Relaxed point defects in Cd5OS4 (I-4m2)

Each is one defect in a periodic cell, named by the atoms that it adds and removes. Nearby atoms may have rearranged, and its site needn't be the most stable one. Unless it was free, the lattice is the bulk crystal's, which may come from another functional.

Na in place of one Cd atom (Cd44NaO9S36, charge +1), loosely relaxed in r2SCAN:
90
Lattice="12.2781 0 0 0 12.2781 0 6.139 6.139 13.8195" pbc="T T T"
Cd 0.038 0.064 0.038
Cd 0.017 4.104 0.028
Cd 8.169 4.096 0.003
Cd 4.065 8.166 0.014
Cd 4.111 12.253 0.025
S 8.142 6.2 1.418
S 4.078 2.015 1.516
S 8.188 2.056 1.515
S 12.289 2.078 1.543
S 4.073 6.1 1.466
S 12.284 6.184 1.48
S 4.103 10.203 1.512
S 12.411 10.239 1.466
S 8.186 10.272 1.467
Cd 10.307 9.911 2.676
Cd 6.121 6.142 2.946
Cd 10.185 6.308 2.878
Cd 6.128 2.018 2.995
Cd 10.219 2.164 2.997
Cd 2.056 6.062 2.983
Cd 6.145 10.195 2.998
Cd 2.05 1.905 3.05
Cd 2.112 10.237 3.112
S 6.102 4.1 4.417
S 10.054 4.298 4.359
S 2.01 4.007 4.507
S 2.066 8.099 4.475
S 6.171 8.154 4.469
S 10.258 8.275 4.504
S 6.267 12.243 4.469
S 14.258 12.236 4.601
S 10.615 13.007 5.069
Cd 12.127 4.301 5.661
Cd 4.137 12.207 5.828
Cd 4.099 4.102 5.917
Cd 4.122 8.151 5.937
Cd 8.31 12.322 5.927
Cd 8.101 4.162 5.951
Cd 12.327 8.148 5.996
Cd 8.186 8.214 5.977
O 11.276 14.063 6.189
Na 12.542 12.156 6.642
O 4.246 14.299 6.809
O 4.092 6.111 6.899
O 12.255 6.093 6.915
O 8.166 6.18 6.92
O 4.151 10.197 6.878
O 8.238 10.275 6.872
O 8.058 14.406 6.859
O 12.349 9.997 7.095
Cd 14.323 6.098 7.801
Cd 10.278 10.175 7.835
Cd 6.194 10.261 7.807
Cd 6.122 6.161 7.87
Cd 10.203 6.157 7.859
Cd 14.429 10.068 7.854
Cd 6.173 14.325 7.915
Cd 9.932 14.361 7.971
Cd 15.023 14.289 8.301
S 6.16 8.222 9.318
S 14.282 12.188 9.316
S 10.232 12.26 9.295
S 10.232 16.391 9.338
S 14.368 8.071 9.385
S 10.201 8.164 9.365
S 6.11 12.265 9.36
S 6.114 16.398 9.362
S 14.305 16.369 9.364
Cd 8.171 8.174 10.847
Cd 12.275 8.169 10.792
Cd 16.422 8.182 10.832
Cd 8.191 12.228 10.814
Cd 12.228 12.259 10.843
Cd 8.173 16.408 10.84
Cd 16.356 12.207 10.873
Cd 12.244 16.358 10.855
Cd 16.377 16.443 10.89
S 12.277 6.133 12.322
S 8.183 10.219 12.336
S 12.277 10.203 12.309
S 8.223 14.313 12.258
S 12.236 14.308 12.305
S 16.38 14.323 12.294
S 8.202 6.144 12.352
S 16.409 6.173 12.378
S 16.376 10.198 12.363
Cd 6.199 14.327 13.745
Cd 14.3 14.368 13.738
Cd 14.324 6.204 13.792
Cd 10.238 10.177 13.816

Na in place of one Cd atom (Cd44NaO9S36, charge +3), loosely relaxed in r2SCAN:
90
Lattice="12.2781 0 0 0 12.2781 0 6.139 6.139 13.8195" pbc="T T T"
Cd 0.035 0.043 0.011
Cd 4.117 4.038 0.004
Cd 0.04 4.13 0.017
Cd 8.193 4.064 0.011
Cd 4.068 8.196 0.005
Cd 4.114 12.261 0.019
S 4.12 6.12 1.439
S 8.159 6.172 1.417
S 4.098 2.012 1.528
S 8.224 2.022 1.53
S 12.348 2.071 1.509
S 12.28 6.184 1.497
S 4.062 10.22 1.521
S 8.172 10.24 1.457
S 12.385 10.236 1.462
Cd 10.285 9.842 2.655
Cd 10.306 2.173 2.921
Cd 2.106 6.115 2.921
Cd 6.146 6.133 2.944
Cd 10.172 6.238 2.899
Cd 6.157 2.025 2.994
Cd 6.125 10.181 2.968
Cd 2.081 1.893 3.059
Cd 2.071 10.287 3.116
S 2.077 4.044 4.438
S 6.142 4.095 4.422
S 10.128 4.218 4.407
S 2.059 8.131 4.455
S 6.167 8.154 4.459
S 10.246 8.233 4.51
S 6.197 12.229 4.45
S 14.115 12.258 4.65
S 10.484 12.943 5.032
Cd 12.256 4.642 5.53
Cd 4.062 12.232 5.805
Cd 4.122 4.13 5.904
Cd 4.114 8.159 5.908
Cd 8.13 4.135 5.956
Cd 8.169 8.18 5.968
Cd 12.331 8.252 5.972
Cd 8.175 12.227 5.981
O 11.118 13.878 6.154
O 4.232 14.307 6.782
O 8.054 14.34 6.826
O 4.105 6.134 6.896
O 8.183 6.15 6.918
O 4.121 10.217 6.853
O 8.205 10.22 6.913
Na 12.528 12.249 6.873
O 12.287 6.241 6.954
O 12.324 10.074 7.102
Cd 14.361 6.148 7.85
Cd 6.137 10.233 7.839
Cd 6.131 6.15 7.869
Cd 10.214 6.16 7.868
Cd 10.246 10.141 7.872
Cd 14.428 10.092 7.865
Cd 6.15 14.32 7.888
Cd 9.852 14.319 8.043
Cd 15.044 14.332 8.314
S 6.158 8.199 9.326
S 10.252 12.228 9.315
S 14.288 12.219 9.307
S 6.124 12.264 9.342
S 6.131 16.378 9.341
S 10.251 16.38 9.315
S 10.211 8.144 9.391
S 14.369 8.124 9.409
S 14.318 16.401 9.368
Cd 12.281 8.166 10.82
Cd 16.429 8.189 10.849
Cd 8.19 12.215 10.826
Cd 8.19 16.399 10.83
Cd 8.17 8.172 10.855
Cd 12.253 12.248 10.876
Cd 16.369 12.208 10.866
Cd 12.257 16.355 10.853
Cd 16.395 16.437 10.881
S 8.207 6.13 12.342
S 12.28 6.123 12.325
S 8.204 10.21 12.341
S 12.299 10.193 12.327
S 8.22 14.306 12.254
S 12.241 14.311 12.303
S 16.386 14.321 12.281
S 16.405 6.167 12.367
S 16.394 10.205 12.366
Cd 6.194 14.315 13.742
Cd 14.309 14.337 13.726
Cd 14.328 6.173 13.793

Na in place of one Cd atom (Cd44NaO9S36, charge +2, atomic moments summing to 0.7 μB), loosely relaxed in r2SCAN:
90
Lattice="12.2781 0 0 0 12.2781 0 6.139 6.139 13.8195" pbc="T T T"
Cd 0.041 0.017 0.009
Cd 4.112 4.038 0.004
Cd 0.041 4.134 0.003
Cd 8.184 4.072 0.001
Cd 4.063 8.197 0.007
Cd 4.118 12.254 0.025
S 4.12 6.12 1.437
S 8.155 6.17 1.422
S 4.103 2.013 1.522
S 8.217 2.027 1.523
S 12.379 2.066 1.481
S 12.278 6.18 1.491
S 4.065 10.217 1.525
S 8.161 10.247 1.462
S 12.389 10.227 1.475
Cd 10.275 9.809 2.635
Cd 10.329 2.243 2.836
Cd 2.103 6.115 2.915
Cd 6.136 6.135 2.949
Cd 10.172 6.235 2.894
Cd 6.148 2.027 2.99
Cd 6.117 10.172 2.979
Cd 2.089 1.888 3.056
Cd 2.082 10.273 3.127
S 2.076 4.042 4.433
S 6.145 4.093 4.426
S 10.152 4.21 4.409
S 6.202 12.233 4.447
S 2.066 8.116 4.461
S 6.171 8.149 4.469
S 10.253 8.221 4.511
S 14.115 12.259 4.644
S 10.398 12.984 5.002
Cd 12.277 4.7 5.516
Cd 4.057 12.216 5.804
Cd 4.12 4.128 5.909
Cd 8.136 4.141 5.945
Cd 4.118 8.157 5.92
Cd 8.178 8.171 5.973
Cd 12.339 8.28 5.977
Cd 8.11 12.184 6.052
O 11.081 13.854 6.118
O 4.234 14.305 6.778
O 8.068 14.328 6.809
O 4.107 6.124 6.897
O 8.19 6.14 6.918
O 4.122 10.211 6.858
O 8.206 10.194 6.947
Na 12.552 12.27 6.86
O 12.291 6.26 6.965
O 12.323 10.1 7.1
Cd 6.138 6.146 7.862
Cd 10.218 6.168 7.868
Cd 14.371 6.162 7.853
Cd 10.263 10.134 7.885
Cd 14.419 10.092 7.86
Cd 6.12 10.211 7.858
Cd 6.156 14.325 7.875
Cd 9.821 14.318 8.076
Cd 15.062 14.336 8.321
S 6.154 8.182 9.337
S 10.256 12.232 9.319
S 14.293 12.228 9.308
S 6.13 12.267 9.333
S 6.134 16.374 9.339
S 10.257 16.382 9.313
S 10.205 8.14 9.402
S 14.369 8.128 9.415
S 14.318 16.404 9.365
Cd 12.279 8.16 10.82
Cd 8.188 12.221 10.829
Cd 8.191 16.408 10.829
Cd 8.163 8.165 10.861
Cd 16.424 8.183 10.855
Cd 16.377 12.213 10.863
Cd 12.263 12.253 10.878
Cd 12.262 16.354 10.858
Cd 16.397 16.437 10.881
S 8.215 6.127 12.347
S 12.281 6.121 12.329
S 8.206 10.216 12.334
S 12.292 10.195 12.323
S 8.22 14.314 12.252
S 12.242 14.313 12.31
S 16.382 14.321 12.285
S 16.408 6.162 12.374
S 16.39 10.211 12.363
Cd 6.196 14.32 13.742
Cd 14.306 14.339 13.737
Cd 14.329 6.171 13.787

Na in place of one Cd atom (Cd89NaO18S72, charge -1), relaxed in r2SCAN:
180
Lattice="-10.2317 -2.0463 -13.8195 -2.0463 -10.2317 13.8195 -6.139 10.2317 13.8195" pbc="T T T"
Cd -10.233 -2.046 -13.787
S -8.262 -2.047 -9.281
Na -10.228 -2.042 -7.505
O -10.23 -4.26 -6.852
O -10.229 0.17 -6.851
Cd -8.206 -4.125 -6.008
Cd -12.251 0.032 -6.006
Cd -8.206 0.035 -6.005
S -12.273 -2.047 -4.538
S -8.183 -2.047 -4.538
S -12.299 2.061 -4.468
Cd -10.232 -6.142 -3.019
Cd -10.228 -2.045 -3.049
Cd -6.155 -2.044 -3.03
Cd -10.23 2.049 -3.02
S -10.236 -8.183 -1.501
S -10.23 -4.083 -1.524
S -6.132 -4.083 -1.51
S -10.228 -0.007 -1.523
S -6.13 -0.007 -1.505
S -2.04 -0.002 -1.492
S -14.336 4.097 -1.491
S -10.233 4.092 -1.5
Cd -12.278 -8.199 0.011
Cd -8.192 -8.192 0.002
Cd -12.274 -4.089 -0.023
Cd -8.187 -4.085 -0.02
Cd -4.092 -4.084 -0.001
Cd -12.272 -0.002 -0.024
Cd -8.186 0 -0.016
Cd -4.09 -0.004 0.01
Cd -12.283 4.1 0
Cd -8.186 4.094 -0.002
S -12.278 -10.227 1.512
S -12.275 -6.128 1.482
S -8.179 -6.128 1.482
S -12.273 -2.045 1.485
S -8.177 -2.042 1.492
S -4.076 -2.05 1.506
S -12.271 2.037 1.483
S -8.179 2.043 1.495
S -4.078 2.043 1.508
S -16.371 6.136 1.512
S -12.291 6.136 1.506
Cd -14.32 -6.141 2.986
Cd -10.228 -6.138 2.985
Cd -6.139 -6.137 2.995
Cd -14.321 -2.047 2.985
Cd -10.226 -2.04 2.989
Cd -6.125 -2.039 2.998
Cd -2.034 -1.993 3.05
Cd -14.321 2.048 2.984
Cd -6.126 2.038 2.999
Cd -10.23 2.051 2.993
Cd -10.246 6.145 3.002
Cd -14.338 6.193 3.049
Cd -10.246 -10.287 3.051
Cd -2.033 1.989 3.052
S -14.323 -8.172 4.464
S -10.233 -8.169 4.464
S -6.141 -8.183 4.486
S -14.326 -4.088 4.476
S -10.228 -4.084 4.478
S -6.137 -4.091 4.486
S -2.045 -4.107 4.465
S -14.324 -0.005 4.475
S -10.232 0.004 4.487
S -6.134 0 4.5
S -1.965 -0.002 4.539
S -14.326 4.078 4.464
S -10.233 4.092 4.49
S -6.138 4.091 4.489
Cd -4.029 0.001 5.922
Cd -12.337 8.189 5.926
Cd -8.202 -8.183 5.961
Cd -12.278 -8.132 5.966
Cd -12.277 -4.064 5.958
Cd -8.184 -4.09 5.97
Cd -4.075 -4.09 5.961
Cd -16.372 -0.025 5.958
Cd -12.282 0.013 5.967
Cd -8.182 0.003 5.974
Cd -16.371 4.042 5.966
Cd -12.297 4.098 5.961
Cd -8.185 4.095 5.974
Cd -4.074 4.09 5.96
O -8.188 -10.223 6.898
O -12.276 -6.082 6.913
O -8.184 -6.135 6.907
O -4.088 -6.139 6.907
O -4.085 -2.051 6.896
O -12.276 -2.028 6.909
O -8.18 -2.045 6.911
O -16.368 1.992 6.912
O -8.181 2.049 6.912
O -12.278 2.05 6.908
O -4.085 2.052 6.897
O -12.28 6.135 6.898
O -8.184 6.139 6.913
Cd -6.153 -10.237 7.829
Cd -14.319 -6.142 7.848
Cd -10.231 -6.14 7.846
Cd -6.135 -6.139 7.841
Cd -2.041 -6.138 7.849
Cd -2.02 -2.078 7.811
Cd -14.323 -2.047 7.846
Cd -10.226 -2.042 7.842
Cd -6.118 -2.04 7.827
Cd -14.326 2.049 7.848
Cd -6.119 2.039 7.826
Cd -10.231 2.054 7.839
Cd -10.245 6.147 7.828
Cd -6.134 6.132 7.842
S -6.126 -8.189 9.324
S -14.329 -4.09 9.331
S -10.234 -4.085 9.328
S -6.147 -4.088 9.322
S -2.068 -4.108 9.35
S -14.327 -0.004 9.33
S -10.235 0.005 9.324
S -6.142 -0.001 9.324
S -10.225 4.099 9.323
S -6.144 4.083 9.322
S -10.225 8.186 9.326
S -10.206 -8.166 9.353
S -14.302 4.076 9.35
Cd -8.165 -8.18 10.829
Cd -4.088 -8.191 10.824
Cd -16.373 -4.091 10.826
Cd -12.28 -4.095 10.818
Cd -8.187 -4.094 10.814
Cd -4.108 -4.102 10.825
Cd -16.373 -0.002 10.826
Cd -12.281 -0.001 10.817
Cd -8.186 -0.001 10.811
Cd -4.072 0 10.783
Cd -12.263 4.089 10.826
Cd -8.185 4.094 10.814
Cd -4.108 4.098 10.827
Cd -8.186 8.187 10.824
S -8.177 -6.128 12.329
S -4.096 -6.146 12.328
S -16.377 -2.047 12.327
S -12.284 -2.047 12.319
S -8.192 -2.044 12.315
S -4.097 -2.037 12.306
S -12.276 2.038 12.324
S -8.189 2.044 12.313
S -4.095 2.035 12.307
S -8.182 6.135 12.318
Cd -6.134 -6.147 13.833
Cd -14.33 -2.047 13.831
Cd -10.238 -2.049 13.817
Cd -6.14 -2.044 13.807
Cd -10.233 2.04 13.818
Cd -6.139 2.041 13.806
Cd -6.145 6.153 13.836
S -10.235 -4.092 15.322
S -6.141 -4.083 15.31
S -14.338 0.002 15.325
S -10.236 -0.006 15.32
S -6.141 -0.002 15.311
S -10.235 4.089 15.306
S -6.138 4.081 15.305
Cd -8.183 -4.098 16.817
Cd -12.292 -0.007 16.821
Cd -8.186 -0.006 16.814
Cd -8.186 4.093 16.806
S -12.282 -2.046 18.32
S -8.186 -2.05 18.308
S -8.19 2.04 18.298
Cd -6.135 -2.056 19.787
Cd -10.234 -2.045 19.796
Cd -10.233 2.049 19.791
O -6.135 -4.095 20.727
O -10.231 0.003 20.73
O -6.137 -0.015 20.728
Cd -8.185 -0.004 21.665
S -8.184 -2.053 23.148
S -8.183 2.039 23.149

P in place of one S atom (Cd45O9PS35, charge +1), loosely relaxed in r2SCAN:
90
Lattice="12.2781 0 0 0 12.2781 0 6.139 6.139 13.8195" pbc="T T T"
Cd 0.005 0.054 -0.001
Cd 4.068 4.056 0.033
Cd 8.188 4.091 0.043
Cd 12.262 4.15 0.008
Cd 12.245 8.178 0.013
S 8.243 1.966 1.427
S 4.081 1.972 1.486
S 12.31 2.089 1.485
S 4.086 6.093 1.527
S 12.265 6.168 1.541
S 3.942 10.183 1.45
S 8.193 10.176 1.459
S 12.167 10.266 1.451
S 8.149 6.122 1.554
Cd 6.064 10.507 2.629
Cd 6.187 1.808 2.871
Cd 10.256 2.043 2.961
Cd 2.049 2.148 3.007
Cd 2.053 6.21 3.014
Cd 10.21 6.156 3.025
Cd 10.195 10.239 3.04
Cd 1.88 10.315 2.966
Cd 6.116 6.067 3.066
S 6.336 3.813 4.312
S 10.296 4.074 4.442
S 2.144 4.179 4.545
S 10.082 8.201 4.51
S 14.192 8.278 4.467
S 6.118 12.097 4.506
S 2.025 12.348 4.462
S 10.22 12.299 4.475
P 5.752 7.237 5.268
Cd 4.088 8.987 5.51
Cd 4.327 4.022 5.757
Cd 8.253 4.012 5.936
Cd 12.31 4.098 5.919
Cd 12.159 8.257 5.93
Cd 8.015 8.107 5.958
Cd 8.202 12.243 5.987
Cd 12.258 12.315 5.963
Cd 4.058 12.504 5.951
O 5.141 6.131 6.318
O 12.175 6.172 6.841
O 8.346 5.975 6.935
O 8.153 10.197 6.879
O 12.221 10.272 6.908
O 8.21 14.269 6.924
O 12.291 14.359 6.902
O 3.997 10.545 6.973
O 4.128 14.449 6.955
Cd 6.112 10.227 7.815
Cd 10.169 10.213 7.841
Cd 14.324 14.405 7.828
Cd 10.238 6.112 7.943
Cd 14.229 10.341 7.868
Cd 6.196 14.318 7.888
Cd 10.257 14.322 7.865
Cd 6.51 6.108 8.106
Cd 13.728 6.237 8.289
S 6.117 12.256 9.327
S 10.211 12.261 9.325
S 14.286 12.381 9.346
S 6.128 8.223 9.358
S 10.259 8.193 9.368
S 14.326 8.315 9.394
S 6.142 16.314 9.407
S 10.276 16.327 9.399
S 14.346 16.412 9.371
Cd 8.186 8.236 10.835
Cd 8.163 12.265 10.807
Cd 12.24 12.277 10.82
Cd 16.349 12.282 10.802
Cd 16.399 8.217 10.868
Cd 12.259 8.253 10.921
Cd 8.215 16.317 10.866
Cd 12.293 16.308 10.904
Cd 16.391 16.368 10.88
S 8.141 6.143 12.27
S 12.265 6.131 12.325
S 16.396 6.155 12.3
S 8.175 10.25 12.344
S 16.355 10.267 12.338
S 8.148 14.282 12.343
S 16.35 14.31 12.327
S 12.269 10.282 12.385
S 12.256 14.283 12.372
Cd 10.162 6.119 13.75
Cd 14.357 18.369 13.748
Cd 10.193 14.22 13.814
Cd 14.319 14.226 13.814

P in place of one S atom (Cd45O9PS35, charge +3), loosely relaxed in r2SCAN:
90
Lattice="12.2781 0 0 0 12.2781 0 6.139 6.139 13.8195" pbc="T T T"
Cd 8.166 4.041 0.005
Cd 12.281 4.166 0.011
Cd 4.118 8.089 0.032
Cd 0.008 8.205 0.013
Cd 4.148 4.097 0.117
S 8.178 1.947 1.429
S 12.251 2.068 1.428
S 8.269 10.198 1.419
S 4.043 1.953 1.473
S 8.206 6.106 1.472
S 12.323 6.189 1.546
S 4.004 10.197 1.456
S 12.304 10.25 1.507
S 4.266 6.143 1.636
Cd 6.146 10.533 2.549
Cd 6.132 1.71 2.841
Cd 1.969 2.043 2.925
Cd 10.224 2.088 2.903
Cd 2.132 6.161 2.95
Cd 10.237 6.244 2.968
Cd 2.019 10.262 3.038
Cd 10.276 10.265 2.981
Cd 6.317 5.966 3.119
S 6.092 3.713 4.35
S 10.187 4.146 4.401
S 10.251 12.339 4.417
S 14.245 4.121 4.454
S 2.129 8.171 4.527
S 10.101 8.256 4.524
S 6.165 12.013 4.522
S 2.059 12.318 4.496
Cd 4.002 3.386 5.543
P 6.784 6.893 5.48
Cd 8.148 3.792 5.75
Cd 12.233 8.313 5.837
Cd 7.97 9.019 5.782
Cd 12.187 4.04 5.906
Cd 12.256 12.326 5.931
Cd 8.257 12.486 5.908
Cd 4.083 12.181 5.965
Cd 3.992 8.466 6.083
O 5.375 6.784 6.261
O 7.749 6.002 6.444
O 12.028 6.187 6.711
O 12.285 10.285 6.887
O 12.24 14.344 6.921
O 4.059 14.13 7.019
O 8.167 14.343 7.039
O 4.127 10.303 7.108
O 8.258 10.634 7.088
Cd 10.042 6.248 7.643
Cd 14.236 10.317 7.943
Cd 6.112 14.284 7.927
Cd 14.243 14.282 7.901
Cd 10.319 10.346 7.952
Cd 6.205 10.384 8.037
Cd 10.248 14.358 7.958
Cd 13.535 6.146 8.21
Cd 6.237 6.154 8.289
S 10.127 4.261 9.205
S 10.158 8.182 9.239
S 14.341 8.186 9.299
S 14.277 16.373 9.311
S 6.17 8.302 9.436
S 14.314 12.304 9.425
S 10.267 12.352 9.434
S 6.074 16.311 9.4
S 6.149 12.364 9.511
Cd 12.21 8.212 10.804
Cd 8.182 16.333 10.849
Cd 12.159 16.35 10.782
Cd 16.364 8.219 10.882
Cd 8.237 8.282 10.931
Cd 8.231 12.302 10.915
Cd 12.288 12.276 10.921
Cd 16.35 12.286 10.908
Cd 16.288 16.349 10.877
S 8.127 6.145 12.254
S 12.23 6.131 12.256
S 16.39 6.14 12.278
S 12.255 10.199 12.341
S 12.251 14.367 12.325
S 16.362 10.238 12.364
S 8.248 10.288 12.429
S 16.37 14.338 12.364
S 8.216 14.351 12.382
Cd 10.154 6.106 13.722
Cd 14.324 6.103 13.687
Cd 18.41 6.135 13.81
Cd 14.298 14.258 13.784

P in place of one S atom (Cd45O9PS35, atomic moments summing to 0.6 μB), relaxed in r2SCAN:
90
Lattice="12.2781 0 0 0 12.2781 0 6.139 6.139 13.8195" pbc="T T T"
Cd 0.001 4.099 0.004
Cd 4.096 8.18 0.009
Cd 8.19 8.181 0.006
Cd 0.002 12.273 0.004
S 4.088 2.04 1.487
S 8.189 2.046 1.485
S 12.28 2.046 1.496
S 4.095 6.118 1.481
S 8.182 6.125 1.487
S 12.28 6.146 1.508
S 4.114 10.236 1.493
S 8.196 10.247 1.476
S 12.289 10.223 1.507
Cd 2.05 2.041 2.995
Cd 6.139 2.043 2.979
Cd 10.23 2.043 2.991
Cd 2.064 6.138 2.993
Cd 10.22 6.137 2.992
Cd 6.133 6.159 3.011
Cd 2.073 10.231 2.99
Cd 6.168 10.209 3.014
Cd 10.228 10.232 2.987
S 2.05 4.09 4.483
S 6.138 4.069 4.477
S 10.233 4.091 4.484
S 2.107 8.184 4.504
P 6.136 8.183 4.474
S 10.177 8.185 4.501
S 2.049 12.272 4.485
S 6.14 12.296 4.479
S 10.231 12.274 4.483
Cd 12.281 8.187 5.947
Cd 4.1 4.086 5.961
Cd 8.178 4.09 5.955
Cd 12.281 4.092 5.956
Cd 4.101 12.283 5.962
Cd 8.179 12.291 5.96
Cd 12.278 12.285 5.958
Cd 4.123 8.178 6.064
Cd 8.165 8.195 6.066
O 4.074 6.114 6.937
O 8.193 6.128 6.922
O 12.276 6.149 6.886
O 4.077 10.25 6.929
O 12.277 10.226 6.886
O 8.197 10.256 6.93
O 4.086 14.325 6.909
O 8.187 14.331 6.906
O 12.277 14.328 6.899
Cd 6.136 6.135 7.841
Cd 10.245 6.133 7.845
Cd 6.135 10.248 7.841
Cd 14.308 10.248 7.848
Cd 10.248 10.254 7.85
Cd 6.137 14.329 7.833
Cd 10.231 14.333 7.835
Cd 14.321 14.328 7.838
Cd 14.306 6.129 7.854
S 6.135 8.191 9.316
S 10.219 8.192 9.313
S 14.321 8.191 9.317
S 6.136 12.289 9.324
S 10.23 12.294 9.33
S 14.315 12.289 9.33
S 6.138 16.37 9.324
S 10.23 16.371 9.329
S 14.315 16.365 9.334
Cd 8.176 8.181 10.817
Cd 12.269 8.182 10.803
Cd 16.371 8.187 10.813
Cd 8.18 12.28 10.817
Cd 12.272 12.286 10.824
Cd 16.369 12.28 10.813
Cd 8.18 16.369 10.817
Cd 12.272 16.363 10.825
Cd 16.372 16.369 10.812
S 8.184 6.137 12.317
S 12.276 6.143 12.308
S 16.381 6.14 12.31
S 8.178 10.231 12.312
S 12.276 10.226 12.305
S 16.376 10.233 12.313
S 8.191 14.324 12.319
S 12.279 14.323 12.327
S 16.373 14.325 12.317
Cd 14.327 6.148 13.8
Cd 10.232 10.218 13.803
Cd 14.323 10.229 13.804
Cd 6.142 14.322 13.811
Cd 10.237 18.412 13.813

P in place of one S atom (Cd45O9PS35, charge +2, atomic moments summing to 0.6 μB), loosely relaxed in r2SCAN:
90
Lattice="12.2781 0 0 0 12.2781 0 6.139 6.139 13.8195" pbc="T T T"
Cd 0.008 0.048 0.019
Cd 4.083 4.058 0.041
Cd 8.192 4.064 0.018
Cd 12.266 4.146 0.016
Cd 12.245 8.186 0.011
S 8.238 1.958 1.43
S 8.209 10.182 1.439
S 4.079 1.976 1.497
S 12.293 2.089 1.497
S 4.12 6.109 1.54
S 8.197 6.119 1.51
S 12.29 6.176 1.539
S 3.952 10.191 1.451
S 12.193 10.256 1.471
Cd 6.084 10.55 2.579
Cd 6.186 1.775 2.864
Cd 10.242 2.042 2.973
Cd 2.035 2.134 3.001
Cd 6.188 5.952 2.984
Cd 10.237 6.144 3.005
Cd 2.069 6.2 3.001
Cd 1.907 10.302 2.98
Cd 10.2 10.254 3.021
S 6.333 3.779 4.323
S 10.279 4.083 4.455
S 2.127 4.177 4.537
S 10.096 8.199 4.484
S 2.035 8.26 4.503
S 6.104 12.071 4.516
S 2.026 12.34 4.469
S 10.214 12.293 4.485
P 5.711 7.145 5.211
Cd 4.138 8.997 5.642
Cd 4.294 3.902 5.709
Cd 8.247 4.022 5.938
Cd 12.303 4.089 5.924
Cd 12.199 8.255 5.902
Cd 8.122 8.164 6.048
Cd 8.191 12.266 5.968
Cd 12.26 12.318 5.958
Cd 4.046 12.489 5.956
O 5.151 6.094 6.265
O 12.15 6.181 6.818
O 8.258 6.079 6.875
O 8.121 10.201 6.888
O 12.22 10.26 6.887
O 8.203 14.285 6.921
O 12.287 14.357 6.903
O 4.012 10.561 7.042
O 4.121 14.415 6.984
Cd 10.184 10.233 7.844
Cd 14.31 14.395 7.849
Cd 10.205 6.123 7.895
Cd 6.116 10.307 7.903
Cd 14.201 10.347 7.899
Cd 6.198 14.321 7.893
Cd 10.255 14.32 7.861
Cd 6.476 6.11 8.161
Cd 13.696 6.223 8.281
S 6.124 8.244 9.347
S 10.227 8.192 9.338
S 10.199 12.268 9.32
S 14.325 8.3 9.38
S 6.13 12.311 9.386
S 14.282 12.379 9.364
S 6.13 16.313 9.409
S 10.231 16.354 9.355
S 14.331 16.411 9.369
Cd 8.183 12.273 10.845
Cd 12.229 12.277 10.822
Cd 16.338 12.287 10.824
Cd 8.184 8.245 10.852
Cd 16.386 8.214 10.872
Cd 12.24 8.251 10.895
Cd 8.205 16.321 10.881
Cd 12.255 16.322 10.875
Cd 16.369 16.368 10.884
S 8.133 6.149 12.274
S 12.255 6.135 12.309
S 16.411 6.153 12.301
S 16.367 10.264 12.336
S 12.244 14.298 12.348
S 16.353 14.316 12.332
S 8.185 10.254 12.363
S 12.266 10.275 12.372
S 8.157 14.294 12.359
Cd 10.161 6.129 13.746
Cd 14.355 6.097 13.723
Cd 10.205 14.238 13.815
Cd 14.306 14.243 13.785
